Relaxed point defects in Cd2SiO4 (Pnma)

Each is one defect in a periodic cell, named by the atoms that it adds and removes. Nearby atoms may have rearranged, and its site needn't be the most stable one. Unless it was free, the lattice is the bulk crystal's, which may come from another functional.

One O vacancy (Cd32O63Si16, charge +2), loosely relaxed in r2SCAN:
111
Lattice="0 -6.5573 -10.1036 0 6.5573 -10.1036 11.0444 -6.5573 0" pbc="T T T"
O 1.838 -0.457 -18.719
Si 1.038 -1.72 -18.027
Cd 5.549 -3.263 -17.663
Si 10.012 -4.9 -17.343
O 9.299 -6.22 -16.677
O 9.291 -3.595 -16.654
O 0.517 1.663 -16.73
O 1.051 -1.669 -16.399
O 6.588 -1.652 -16.407
O 3.691 -3.61 -16.19
O 5.958 -4.909 -16.144
O 3.79 0.277 -16.139
Si 4.425 -4.917 -15.5
Cd 3.122 -1.663 -15.195
Cd 11.043 -9.814 -15.084
Cd 7.951 -4.9 -15.1
Cd 0.003 -0.002 -15.146
Si 6.62 -1.655 -14.781
O 7.33 -6.859 -14.136
O 7.339 -2.965 -14.106
O 5.09 -1.644 -14.125
O 4.425 -4.914 -13.874
O 9.991 -4.906 -13.947
O 1.785 -2.966 -13.66
O 10.602 -8.174 -13.583
O 1.834 -0.343 -13.627
Si 1.091 -1.644 -12.959
Cd 2.373 -4.929 -12.686
Cd 2.435 1.664 -12.709
Cd 8.592 -8.167 -12.573
Cd 5.49 -6.543 -12.64
Cd 5.505 -3.28 -12.616
Cd 5.552 0.015 -12.641
Cd 8.6 -1.637 -12.514
Si 9.939 -4.897 -12.324
O 9.218 -6.217 -11.657
O 0.431 1.676 -11.675
O 9.177 -10.131 -11.583
O 0.42 -4.816 -11.559
O 9.191 -3.615 -11.62
O 6.557 -8.165 -11.384
O 6.574 -1.647 -11.355
O 1.078 -1.675 -11.317
O 1.072 4.909 -11.335
O 3.733 0.38 -11.164
O 6.001 1.67 -11.155
O 3.646 -6.213 -11.139
O 5.881 -4.891 -11.082
O 3.607 -3.583 -11.062
O 3.732 2.983 -11.133
Si 4.485 1.677 -10.487
Si 4.353 -4.908 -10.435
Cd 11.03 -6.552 -10.259
Cd 3.116 -8.206 -10.182
Cd 3.178 -1.557 -10.245
Cd 10.859 -9.692 -10.077
Cd 0.041 -6.538 -10.107
Cd 7.873 -4.913 -10.099
Cd 10.957 -3.27 -10.127
Cd 7.92 1.62 -10.016
Si 6.6 -8.187 -9.758
Si 6.624 -1.644 -9.73
O 7.363 -9.492 -9.094
O 5.081 -8.194 -9.083
O 7.333 -6.878 -9.082
O 5.089 -1.636 -9.083
O 7.356 -0.33 -9.065
O 9.862 -5.018 -8.956
O 7.353 -2.952 -9.041
O 10.04 -11.407 -8.868
O 4.553 1.655 -8.862
O 4.363 -4.927 -8.802
O 10.57 -1.624 -8.598
O 2.039 -0.442 -8.638
O 1.676 3.476 -8.576
O 10.681 -8.023 -8.528
Cd 2.581 1.682 -7.729
Cd 5.602 -6.54 -7.567
Cd 5.486 -3.266 -7.586
Si 0.848 -0.815 -7.62
Cd 5.567 0.006 -7.561
Cd 8.586 -8.258 -7.508
Cd 2.476 -5.188 -7.544
Cd 8.657 -1.667 -7.502
Si 9.934 -5.134 -7.35
O 0.443 0.78 -7.054
O 9.664 -3.724 -6.592
O 9.072 -6.256 -6.52
O 6.655 -1.646 -6.351
O 1.079 -1.611 -6.25
O 5.98 -4.868 -6.065
O 3.656 -3.657 -6.115
O 3.702 0.334 -6.097
Si 4.456 -4.912 -5.399
Cd 0.069 -3.296 -5.058
Cd 3.111 -1.636 -5.123
Cd 7.915 -4.913 -4.952
Cd 10.81 -6.61 -4.873
Si 6.639 -1.621 -4.724
O 7.39 -2.928 -4.058
O 5.1 -1.64 -4.1
O 7.36 -6.895 -4.015
O 4.484 -4.885 -3.78
O 9.973 -4.875 -3.765
O 1.863 -2.918 -3.557
O 1.708 -0.297 -3.555
O 10.58 -8.296 -3.469
Si 1.084 -1.65 -2.856
Cd 5.535 -3.244 -2.55
Si 9.947 -4.876 -2.125
O 9.25 -6.213 -1.484

One Si vacancy (Cd32O64Si15, charge -4), loosely relaxed in r2SCAN:
111
Lattice="0 -6.5573 -10.1036 0 6.5573 -10.1036 11.0444 -6.5573 0" pbc="T T T"
O 1.69 -0.29 -18.768
Si 1.026 -1.6 -18.033
Cd 5.429 -3.205 -17.649
Si 9.941 -4.918 -17.311
O 3.556 -0.151 -16.661
O 0.416 1.638 -16.657
O 9.209 -6.227 -16.637
O 9.211 -3.607 -16.636
O 6.646 -1.719 -16.402
O 0.914 -1.621 -16.415
O 5.968 -4.917 -16.136
O 3.696 -3.623 -16.141
Si 4.449 -4.919 -15.48
Cd 3.121 -1.597 -15.224
Cd 11.026 -9.836 -15.124
Cd 11.034 -6.553 -15.131
Cd 7.93 -4.916 -15.075
Cd 11.036 -3.285 -15.13
Si 6.643 -1.659 -14.784
O 7.404 -6.894 -14.072
O 7.406 -2.941 -14.069
O 5.124 -1.719 -14.134
O 4.495 -4.919 -13.854
O 9.965 -4.919 -13.879
O 1.809 -2.957 -13.666
O 1.779 -0.34 -13.655
O 10.587 -8.216 -13.591
Si 1.084 -1.651 -12.972
Cd 2.51 1.637 -12.766
Cd 2.427 -4.92 -12.727
Cd 5.449 0.06 -12.682
Cd 5.575 -6.567 -12.573
Cd 5.572 -3.268 -12.574
Cd 8.619 -8.188 -12.505
Cd 8.619 -1.647 -12.504
Si 9.96 -4.918 -12.241
O 0.418 -4.919 -11.678
O 9.212 -10.168 -11.586
O 9.266 -6.241 -11.585
O 9.267 -3.594 -11.586
O 0.475 1.637 -11.645
O 6.561 -8.32 -11.399
O 1.077 -1.664 -11.351
O 6.559 -1.517 -11.398
O 1.076 4.943 -11.352
O 3.706 -6.23 -11.195
O 3.704 -3.607 -11.197
O 5.976 -4.917 -11.064
O 3.632 0.315 -10.983
O 5.906 1.64 -11
O 3.631 2.966 -10.986
Si 4.408 -4.917 -10.471
Si 4.381 1.641 -10.38
Cd 11.029 -13.09 -10.105
Cd 11.037 -9.865 -10.105
Cd 3.118 -8.137 -10.071
Cd 3.12 -1.7 -10.072
Cd 0.001 -0.005 -10.11
Cd 0.004 3.282 -10.111
Cd 7.895 1.642 -10.023
Si 6.639 -8.268 -9.763
Si 6.639 -1.569 -9.762
Cd 7.779 -4.919 -9.562
O 7.573 -7.06 -9.233
O 7.574 -2.776 -9.232
O 5.137 -8.117 -9.107
O 5.138 -1.719 -9.103
O 7.261 -9.6 -9.028
O 7.261 -0.235 -9.032
O 4.367 -4.918 -8.887
O 9.939 -11.475 -8.832
O 10.049 -4.918 -8.814
O 1.695 -2.991 -8.661
O 4.422 1.642 -8.739
O 10.55 -8.192 -8.618
O 10.547 -1.649 -8.618
O 1.785 -0.36 -8.558
O 1.785 3.636 -8.557
Si 1.028 -1.683 -7.93
Cd 2.414 1.638 -7.632
Cd 8.614 -8.176 -7.5
Cd 8.613 -1.662 -7.5
Cd 5.435 -0.067 -7.548
Cd 5.45 -6.481 -7.41
Cd 2.568 -4.924 -7.365
Cd 5.445 -3.356 -7.411
O 6.915 -4.917 -7.231
Si 10.03 -4.918 -7.189
O 9.347 -6.254 -6.53
O 9.348 -3.582 -6.53
O 3.557 -3.151 -6.534
O 0.512 1.638 -6.523
O 0.916 -1.657 -6.312
O 6.642 -1.562 -6.299
O 3.7 0.339 -6.036
Cd 7.758 -4.919 -5.197
Cd 3.12 -1.686 -5.12
Cd 11.025 -6.559 -5.021
Si 6.642 -1.621 -4.681
O 7.356 -6.867 -4.083
O 7.357 -2.969 -4.083
O 5.123 -1.561 -4.03
O 9.915 -4.919 -3.807
O 4.479 -4.919 -3.619
O 1.808 -0.326 -3.564
O 10.586 -8.178 -3.489
O 1.777 -2.943 -3.548
Si 1.082 -1.63 -2.868
Cd 5.446 -3.34 -2.578
Si 9.919 -4.918 -2.191
O 9.21 -6.223 -1.482

One interstitial O atom (Cd32O65Si16, charge -2), loosely relaxed in r2SCAN:
113
Lattice="0 -6.5573 -10.1036 0 6.5573 -10.1036 11.0444 -6.5573 0" pbc="T T T"
O 1.791 -0.323 -18.763
Si 1.071 -1.632 -18.067
Cd 5.592 -3.266 -17.663
Si 9.951 -4.934 -17.34
O 9.2 -6.234 -16.67
O 9.231 -3.614 -16.675
O 0.429 1.609 -16.683
O 6.714 -1.652 -16.489
O 1.069 -1.631 -16.458
O 5.958 -4.956 -16.177
O 3.714 -3.629 -16.238
O 3.704 0.341 -16.237
Si 4.423 -4.931 -15.536
Cd 3.084 -1.649 -15.286
Cd 11.02 -3.283 -15.173
Cd 10.959 -9.773 -15.113
Cd 10.982 -6.599 -15.104
Cd 7.916 -4.895 -15.084
Si 6.681 -1.645 -14.847
O 5.122 -1.621 -14.381
O 7.371 -6.898 -14.164
O 7.353 -2.959 -14.151
O 4.44 -4.936 -13.912
O 9.927 -4.864 -13.907
O 1.742 -3.061 -13.826
O 1.761 -0.216 -13.808
O 10.727 -8.189 -13.599
Si 1.514 -1.641 -12.929
Cd 5.627 -6.518 -12.653
Cd 2.363 -4.922 -12.727
Cd 2.364 1.662 -12.724
Cd 8.771 -8.192 -12.61
Cd 5.027 -3.121 -12.631
Cd 8.526 -1.637 -12.576
Cd 4.993 -0.168 -12.623
O 3.24 -1.658 -12.461
Si 9.904 -4.873 -12.286
O 9.158 -10.212 -11.619
O 9.158 -6.17 -11.617
O 0.391 -4.947 -11.648
O 9.196 -3.558 -11.592
O 0.391 1.68 -11.648
O 6.664 -8.201 -11.408
O 0.943 -1.641 -11.354
O 6.44 -1.639 -11.417
O 1.033 4.923 -11.377
O 3.858 -6.411 -11.169
O 5.878 -4.787 -11.167
O 5.874 1.504 -11.165
O 3.84 3.112 -11.176
O 3.401 -3.883 -10.954
O 3.405 0.582 -10.958
Si 4.401 -5.044 -10.446
Si 4.395 1.751 -10.447
Cd 3.109 -8.203 -10.159
Cd 3.049 -1.654 -10.235
Cd 0.015 0.012 -10.15
Cd 11.042 -9.839 -10.145
Cd 7.87 -4.897 -10.085
Cd 11.003 -3.261 -10.121
Cd 11.009 -0.002 -10.122
Cd 7.868 1.612 -10.088
Si 6.65 -8.201 -9.782
Si 6.53 -1.643 -9.801
O 7.377 -9.52 -9.117
O 5.134 -8.207 -9.102
O 7.371 -6.881 -9.115
O 7.282 -2.941 -9.114
O 5.01 -1.647 -9.116
O 7.278 -0.343 -9.113
O 9.965 -11.482 -8.865
O 9.97 -4.907 -8.872
O 4.511 -5.038 -8.817
O 4.502 1.749 -8.819
O 1.791 3.613 -8.654
O 10.604 -8.191 -8.607
O 1.798 -2.956 -8.58
O 10.575 -1.632 -8.596
O 1.803 -0.321 -8.582
Si 1.078 -1.636 -7.931
Cd 2.404 -4.927 -7.676
Cd 2.403 1.655 -7.676
Cd 5.571 -6.598 -7.552
Cd 5.492 -3.298 -7.617
Cd 5.473 -0.002 -7.618
Cd 8.675 -8.189 -7.545
Cd 8.589 -1.632 -7.54
Si 9.954 -4.892 -7.244
O 9.235 -6.209 -6.575
O 9.201 -3.591 -6.576
O 0.43 1.681 -6.584
O 6.567 -1.645 -6.352
O 1.036 -1.635 -6.302
O 5.956 -4.905 -6.07
O 3.699 -3.597 -6.106
O 3.693 0.31 -6.1
Si 4.42 -4.917 -5.433
Cd 11.03 -6.535 -5.069
Cd 3.111 -1.645 -5.106
Cd 7.919 -4.949 -4.986
Si 6.621 -1.646 -4.723
O 7.401 -6.904 -4.07
O 7.369 -2.952 -4.061
O 5.104 -1.645 -4.058
O 9.929 -4.962 -3.805
O 4.437 -4.904 -3.809
O 1.792 -2.938 -3.573
O 1.793 -0.327 -3.571
O 10.572 -8.189 -3.544
Si 1.052 -1.633 -2.896
Cd 5.628 -3.329 -2.549
Si 9.905 -4.952 -2.185
O 9.195 -6.265 -1.489

One interstitial O atom (Cd32O65Si16, charge -1, atomic moments summing to 0.9 μB), loosely relaxed in r2SCAN:
113
Lattice="0 -6.5573 -10.1036 0 6.5573 -10.1036 11.0444 -6.5573 0" pbc="T T T"
O 1.799 -0.329 -18.748
Si 1.078 -1.638 -18.056
Cd 5.563 -3.265 -17.674
Si 9.939 -4.931 -17.339
O 9.201 -6.24 -16.667
O 9.217 -3.618 -16.665
O 0.424 1.617 -16.694
O 6.683 -1.644 -16.469
O 1.072 -1.637 -16.439
O 5.953 -4.936 -16.176
O 3.703 -3.613 -16.22
O 3.701 0.329 -16.221
Si 4.419 -4.922 -15.534
Cd 3.08 -1.644 -15.262
Cd 10.968 -6.585 -15.143
Cd 7.917 -4.896 -15.08
Si 6.667 -1.641 -14.835
O 5.111 -1.631 -14.319
O 7.367 -6.895 -14.161
O 7.339 -2.956 -14.129
O 4.439 -4.93 -13.908
O 9.943 -4.871 -13.908
O 1.697 -3.081 -13.755
O 1.707 -0.205 -13.751
O 10.702 -8.192 -13.641
Si 1.329 -1.643 -12.949
Cd 5.6 -6.537 -12.655
Cd 2.382 -4.966 -12.704
Cd 5.227 -3.178 -12.658
Cd 2.382 1.689 -12.701
Cd 8.736 -8.195 -12.602
O 3.102 -1.638 -12.58
Cd 8.562 -1.638 -12.563
Cd 5.207 -0.108 -12.65
Si 9.923 -4.885 -12.286
O 9.18 -10.198 -11.625
O 9.179 -6.191 -11.624
O 0.407 -4.947 -11.632
O 9.204 -3.576 -11.591
O 0.406 1.67 -11.633
O 6.639 -8.199 -11.401
O 6.465 -1.639 -11.412
O 1.04 4.919 -11.378
O 0.895 -1.642 -11.346
O 3.787 -6.335 -11.169
O 5.929 -4.853 -11.159
O 5.925 1.569 -11.158
O 3.787 3.056 -11.169
O 3.559 -3.754 -11.072
O 3.551 0.477 -11.063
Si 4.426 -4.996 -10.468
Si 4.424 1.717 -10.465
Cd 3.109 -8.196 -10.172
Cd 3.04 -1.642 -10.24
Cd 11.009 -9.844 -10.122
Cd 11.012 -6.549 -10.124
Cd 7.894 -4.901 -10.068
Cd 11.015 -3.265 -10.113
Cd 11.015 -0.01 -10.113
Cd 7.893 1.622 -10.07
Si 6.637 -8.198 -9.776
Si 6.532 -1.64 -9.788
O 7.362 -9.514 -9.103
O 5.114 -8.199 -9.107
O 7.359 -6.881 -9.104
O 7.279 -2.941 -9.107
O 5.007 -1.642 -9.124
O 7.276 -0.337 -9.108
O 9.951 -11.485 -8.862
O 9.954 -4.908 -8.864
O 4.481 -4.99 -8.84
O 4.481 1.713 -8.837
O 10.599 -8.196 -8.586
O 1.802 -2.957 -8.61
O 10.582 -1.638 -8.585
O 1.802 -0.322 -8.61
O 1.799 3.609 -8.643
Si 1.086 -1.639 -7.943
Cd 2.399 -4.926 -7.675
Cd 2.399 1.647 -7.674
Cd 5.557 -6.578 -7.571
Cd 5.482 -3.286 -7.61
Cd 5.476 -0.001 -7.609
Cd 8.656 -8.195 -7.534
Cd 8.589 -1.639 -7.544
Si 9.94 -4.903 -7.237
O 9.218 -6.216 -6.563
O 9.201 -3.594 -6.567
O 0.424 1.665 -6.591
O 6.567 -1.643 -6.352
O 1.06 -1.638 -6.314
O 5.952 -4.91 -6.07
O 3.692 -3.606 -6.105
O 3.691 0.322 -6.104
Si 4.418 -4.921 -5.43
Cd 11.029 -9.84 -5.077
Cd 11.031 -6.548 -5.076
Cd 3.109 -1.642 -5.119
Cd 7.918 -4.945 -4.978
Cd 10.962 -3.245 -5.042
Si 6.622 -1.643 -4.725
O 7.367 -2.947 -4.057
O 5.099 -1.642 -4.064
O 7.363 -6.895 -4.034
O 9.944 -4.962 -3.805
O 4.436 -4.911 -3.804
O 1.792 -2.943 -3.58
O 1.794 -0.336 -3.581
O 10.574 -8.195 -3.546
Si 1.056 -1.639 -2.898
Cd 5.602 -3.305 -2.552
Si 9.924 -4.947 -2.182
O 9.204 -6.255 -1.486

One interstitial Cd atom (Cd33O64Si16, charge +2), loosely relaxed in r2SCAN:
113
Lattice="0 -6.5573 -10.1036 0 6.5573 -10.1036 11.0444 -6.5573 0" pbc="T T T"
O 1.812 -0.385 -18.75
Si 1.054 -1.664 -18.039
Cd 5.521 -3.245 -17.694
Si 9.944 -4.915 -17.35
O 0.452 1.526 -16.761
O 9.228 -3.569 -16.75
O 9.184 -6.193 -16.643
O 1.031 -1.638 -16.415
O 6.62 -1.59 -16.435
O 5.941 -4.887 -16.181
O 3.718 -3.525 -16.198
O 3.659 0.344 -16.215
Si 4.415 -4.841 -15.527
Cd 10.963 -6.604 -15.151
Cd 3.082 -1.613 -15.224
Cd 7.804 -5.169 -15.119
Cd 9.616 -2.903 -14.777
Si 6.636 -1.639 -14.814
O 7.43 -2.973 -14.224
O 5.117 -1.69 -14.16
O 7.337 -6.995 -14.062
O 4.452 -4.919 -13.904
O 9.905 -4.947 -13.905
O 1.811 -2.929 -13.661
O 1.776 -0.306 -13.676
O 10.577 -8.197 -13.609
Si 1.072 -1.628 -12.979
Cd 2.408 -4.887 -12.691
Cd 5.492 -6.584 -12.618
Cd 5.49 -3.285 -12.636
Cd 5.482 -0.019 -12.632
Cd 2.404 1.566 -12.576
Cd 8.616 -8.202 -12.502
Si 9.91 -4.919 -12.265
Cd 8.552 -1.505 -12.317
O 9.205 -3.562 -11.659
O 9.25 -10.121 -11.576
O 9.183 -6.207 -11.565
O 0.452 -4.903 -11.617
O 0.395 1.648 -11.629
O 6.548 -8.204 -11.38
O 1.066 -1.618 -11.352
O 6.513 -1.651 -11.349
O 1.048 4.937 -11.33
O 3.7 -6.227 -11.131
O 5.966 -4.91 -11.148
O 3.697 -3.609 -11.128
O 3.717 0.301 -11.1
O 5.97 1.604 -11.096
O 3.706 2.919 -11.119
Si 4.448 -4.918 -10.479
Si 4.448 1.619 -10.434
Cd 3.095 -8.228 -10.187
Cd 3.105 -1.658 -10.171
Cd 11.039 -9.811 -10.097
Cd 0.001 -6.539 -10.094
Cd 11.042 -6.542 -10.094
Cd 11 -3.27 -10.099
Cd 7.914 -4.909 -10.025
Cd 7.921 1.667 -10.005
Si 6.569 -8.181 -9.759
Si 6.573 -1.644 -9.719
O 7.318 -9.478 -9.077
O 5.047 -8.176 -9.098
O 7.292 -6.861 -9.089
O 7.333 -2.951 -9.076
O 7.313 -0.333 -9.063
O 5.055 -1.666 -9.048
O 9.967 -11.471 -8.862
O 4.507 -4.908 -8.848
O 9.951 -4.921 -8.842
O 4.469 1.644 -8.814
O 10.623 -8.179 -8.563
O 1.809 -2.978 -8.551
O 10.568 -1.624 -8.58
O 1.841 -0.336 -8.623
O 1.763 3.581 -8.623
Cd 2.472 -5.024 -7.867
Si 1.109 -1.624 -7.929
Cd 2.398 1.664 -7.69
Cd 8.615 -8.109 -7.616
Cd 5.513 -6.554 -7.559
Cd 5.565 -3.294 -7.564
Cd 5.5 0.008 -7.58
Cd 8.613 -1.65 -7.508
Si 9.942 -4.909 -7.215
O 0.436 1.657 -6.583
O 9.235 -6.231 -6.519
O 9.203 -3.608 -6.536
O 1.114 -1.606 -6.289
O 6.568 -1.643 -6.293
O 3.671 0.43 -6.129
O 5.896 -4.869 -6.031
O 3.56 -3.609 -5.972
Si 4.376 -4.928 -5.38
Cd 1.374 -3.647 -5.395
Cd 3.208 -1.4 -5.076
Cd 0.059 0.058 -5.05
Cd 7.933 -4.955 -4.969
Cd 11.021 -3.271 -5.042
Si 6.602 -1.727 -4.67
O 7.369 -6.922 -3.976
O 7.303 -3.041 -4
O 5.073 -1.69 -4.021
O 4.397 -4.97 -3.758
O 9.983 -4.914 -3.777
O 1.834 -0.345 -3.552
O 10.568 -8.068 -3.438
O 1.799 -2.965 -3.437
Si 1.074 -1.62 -2.842
Cd 5.514 -3.327 -2.499
Si 9.964 -4.875 -2.154
O 9.217 -6.154 -1.432

One interstitial Cd atom (Cd33O64Si16, charge +1, atomic moments summing to 0.6 μB), relaxed in r2SCAN:
113
Lattice="0 -6.5573 -10.1036 0 6.5573 -10.1036 11.0444 -6.5573 0" pbc="T T T"
O 1.821 -0.393 -18.749
Si 1.059 -1.668 -18.036
Cd 5.524 -3.245 -17.692
Si 9.932 -4.931 -17.368
O 9.194 -3.594 -16.78
O 0.443 1.513 -16.796
O 9.178 -6.209 -16.652
O 1.037 -1.642 -16.413
O 6.616 -1.591 -16.435
O 5.942 -4.885 -16.178
O 3.716 -3.526 -16.198
O 3.661 0.342 -16.215
Si 4.415 -4.84 -15.527
Cd 10.983 -6.579 -15.152
Cd 3.085 -1.611 -15.223
Cd 7.814 -5.162 -15.124
Cd 9.644 -2.912 -14.792
Si 6.64 -1.637 -14.814
O 7.436 -2.968 -14.221
O 5.119 -1.691 -14.163
O 7.337 -6.993 -14.063
O 9.886 -4.966 -13.895
O 4.451 -4.917 -13.903
O 1.813 -2.933 -13.662
O 1.791 -0.315 -13.67
O 10.583 -8.193 -13.615
Si 1.075 -1.631 -12.98
Cd 2.405 -4.886 -12.692
Cd 5.492 -6.582 -12.621
Cd 5.506 -3.289 -12.641
Cd 5.482 -0.02 -12.635
Cd 2.395 1.579 -12.593
Cd 8.62 -8.199 -12.507
Si 9.901 -4.927 -12.259
Cd 8.561 -1.513 -12.327
O 9.247 -10.119 -11.579
O 9.178 -6.216 -11.554
O 0.447 -4.901 -11.62
O 9.195 -3.574 -11.641
O 0.389 1.642 -11.627
O 6.548 -8.202 -11.381
O 1.065 -1.624 -11.354
O 6.518 -1.652 -11.349
O 1.06 4.949 -11.311
O 3.702 -6.225 -11.13
O 5.968 -4.912 -11.142
O 3.703 -3.607 -11.134
O 3.714 0.307 -11.106
O 5.967 1.605 -11.097
O 3.707 2.921 -11.114
Si 4.447 -4.917 -10.477
Si 4.446 1.62 -10.434
Cd 3.099 -8.227 -10.186
Cd 3.105 -1.656 -10.181
Cd 11.042 -13.1 -10.094
Cd 11.04 -9.818 -10.092
Cd 11.04 -6.545 -10.095
Cd 11.003 -3.27 -10.103
Cd 7.914 -4.908 -10.015
Cd 7.918 1.668 -10.007
Si 6.571 -8.179 -9.759
Si 6.572 -1.644 -9.719
O 7.315 -9.479 -9.081
O 5.05 -8.173 -9.097
O 7.298 -6.864 -9.085
O 7.324 -2.951 -9.067
O 5.052 -1.659 -9.053
O 7.311 -0.334 -9.063
O 9.956 -11.488 -8.882
O 4.502 -4.906 -8.847
O 9.952 -4.918 -8.84
O 4.469 1.644 -8.813
O 10.63 -8.177 -8.566
O 1.82 -2.969 -8.565
O 10.572 -1.631 -8.576
O 1.845 -0.329 -8.636
O 1.766 3.576 -8.619
Cd 2.461 -5.021 -7.859
Si 1.119 -1.619 -7.936
Cd 2.395 1.658 -7.685
Cd 8.623 -8.123 -7.601
Cd 5.517 -6.548 -7.557
Cd 5.538 -3.284 -7.557
Cd 5.506 0.011 -7.576
Cd 8.614 -1.654 -7.505
Si 9.939 -4.909 -7.214
O 0.431 1.65 -6.579
O 9.22 -6.226 -6.526
O 9.201 -3.607 -6.534
O 1.133 -1.587 -6.3
O 6.568 -1.643 -6.292
O 3.674 0.43 -6.129
O 5.894 -4.868 -6.029
O 3.559 -3.608 -5.975
Si 4.372 -4.926 -5.38
Cd 1.35 -3.636 -5.385
Cd 3.199 -1.404 -5.071
Cd 7.929 -4.954 -4.97
Cd 11.022 -3.272 -5.043
Cd 0.039 0.033 -5.048
Si 6.602 -1.725 -4.669
O 7.364 -6.915 -3.976
O 7.304 -3.038 -3.999
O 5.074 -1.687 -4.021
O 4.399 -4.969 -3.759
O 9.977 -4.91 -3.78
O 1.84 -0.33 -3.544
O 10.578 -8.057 -3.402
O 1.835 -2.941 -3.41
Si 1.088 -1.607 -2.825
Cd 5.506 -3.323 -2.502
Si 9.959 -4.875 -2.157
O 9.205 -6.15 -1.436

One interstitial Si atom (Cd32O64Si17, charge +4), loosely relaxed in r2SCAN:
113
Lattice="0 -6.5573 -10.1036 0 6.5573 -10.1036 11.0444 -6.5573 0" pbc="T T T"
O 1.82 -0.388 -18.803
Si 1.067 -1.655 -18.055
Cd 5.461 -3.199 -17.692
Si 10.089 -4.841 -17.201
O 0.589 1.429 -16.72
O 9.23 -6.075 -16.553
O 1.099 -1.674 -16.435
O 9.69 -3.452 -16.259
O 3.665 -3.498 -16.196
O 3.727 0.303 -16.206
O 5.91 -4.774 -16.135
Si 4.367 -4.798 -15.508
Cd 7.672 -5.392 -15.203
Cd 3.14 -1.605 -15.196
Cd 0.022 -0.125 -15.188
Si 6.826 -1.607 -14.86
Si 9.496 -3.195 -14.644
O 7.909 -2.874 -14.435
O 5.356 -1.871 -14.198
O 7.31 -7.048 -13.985
O 4.365 -4.935 -13.887
O 9.792 -4.654 -13.925
O 1.8 -0.326 -13.68
O 10.583 -8.185 -13.632
O 1.822 -2.944 -13.634
Si 1.074 -1.637 -12.973
Cd 2.336 -4.972 -12.701
Cd 5.483 -6.604 -12.587
Cd 5.548 -0.012 -12.646
Cd 2.412 1.529 -12.569
Cd 8.621 -8.239 -12.491
Cd 5.275 -3.239 -12.549
Si 9.838 -4.838 -12.233
Cd 8.547 -1.463 -12.209
O 9.12 -6.165 -11.672
O 0.333 1.69 -11.69
O 9.255 -10.129 -11.555
O 0.451 -4.899 -11.568
O 9.104 -3.515 -11.62
O 0.676 4.875 -11.486
O 6.552 -8.239 -11.376
O 1.04 -1.589 -11.351
O 6.483 -1.649 -11.332
O 5.894 -4.898 -11.178
O 3.648 -6.269 -11.143
O 3.588 -3.655 -11.085
O 3.751 0.287 -11.121
O 5.983 1.615 -11.075
O 3.685 2.904 -11.119
Si 4.39 -4.956 -10.474
Si 4.455 1.612 -10.434
Cd 3.076 -8.261 -10.21
Cd 3.096 -1.646 -10.171
Cd 11.035 -13.056 -10.052
Cd 11.024 -6.516 -10.12
Cd 10.937 -3.257 -10.058
Cd 0.015 -3.228 -10.083
Cd 7.831 -4.881 -10.029
Cd 7.92 1.7 -9.954
Si 6.572 -8.186 -9.758
Si 6.548 -1.628 -9.696
O 5.046 -8.173 -9.106
O 7.291 -6.843 -9.131
O 7.313 -2.932 -9.054
O 7.342 -9.448 -9.019
O 5.032 -1.655 -9.03
O 7.301 -0.317 -9.039
O 4.52 -4.937 -8.853
O 9.901 -4.904 -8.874
O 4.459 1.656 -8.811
O 9.929 -11.257 -8.68
O 1.839 -0.311 -8.68
O 1.732 3.591 -8.689
O 10.63 -8.144 -8.538
O 1.802 -2.975 -8.536
O 10.559 -1.553 -8.54
Cd 2.526 -5.044 -7.889
Si 1.136 -1.592 -7.945
Cd 8.645 -8.027 -7.662
Cd 2.388 1.68 -7.724
Cd 5.561 -6.546 -7.572
Cd 5.449 0.029 -7.575
Cd 5.537 -3.276 -7.542
Cd 8.596 -1.626 -7.505
Si 9.93 -4.856 -7.245
O 0.43 1.67 -6.64
O 9.209 -6.17 -6.537
O 9.231 -3.551 -6.537
O 6.753 -8.129 -6.362
O 6.577 -1.579 -6.266
O 1.2 -1.548 -6.312
O 3.678 0.46 -6.139
O 5.956 -4.889 -6.04
O 3.657 -3.627 -5.996
Cd 1.493 -3.595 -5.493
Si 4.438 -4.957 -5.382
Cd 11.011 -6.543 -5.165
Cd 7.964 -4.914 -4.967
Cd 3.176 -1.321 -5.03
Cd 0.042 3.244 -5.043
Si 6.563 -1.753 -4.648
O 7.261 -3.065 -3.99
O 5.031 -1.691 -4.016
O 7.459 -6.912 -3.928
O 10.436 -8.601 -3.845
O 4.442 -5.015 -3.76
O 10.01 -4.95 -3.76
O 1.524 -0.436 -3.616
O 1.826 -3.043 -3.459
Si 0.91 -1.801 -2.96
Cd 5.488 -3.336 -2.49
Si 9.974 -4.874 -2.138
O 9.233 -6.147 -1.392
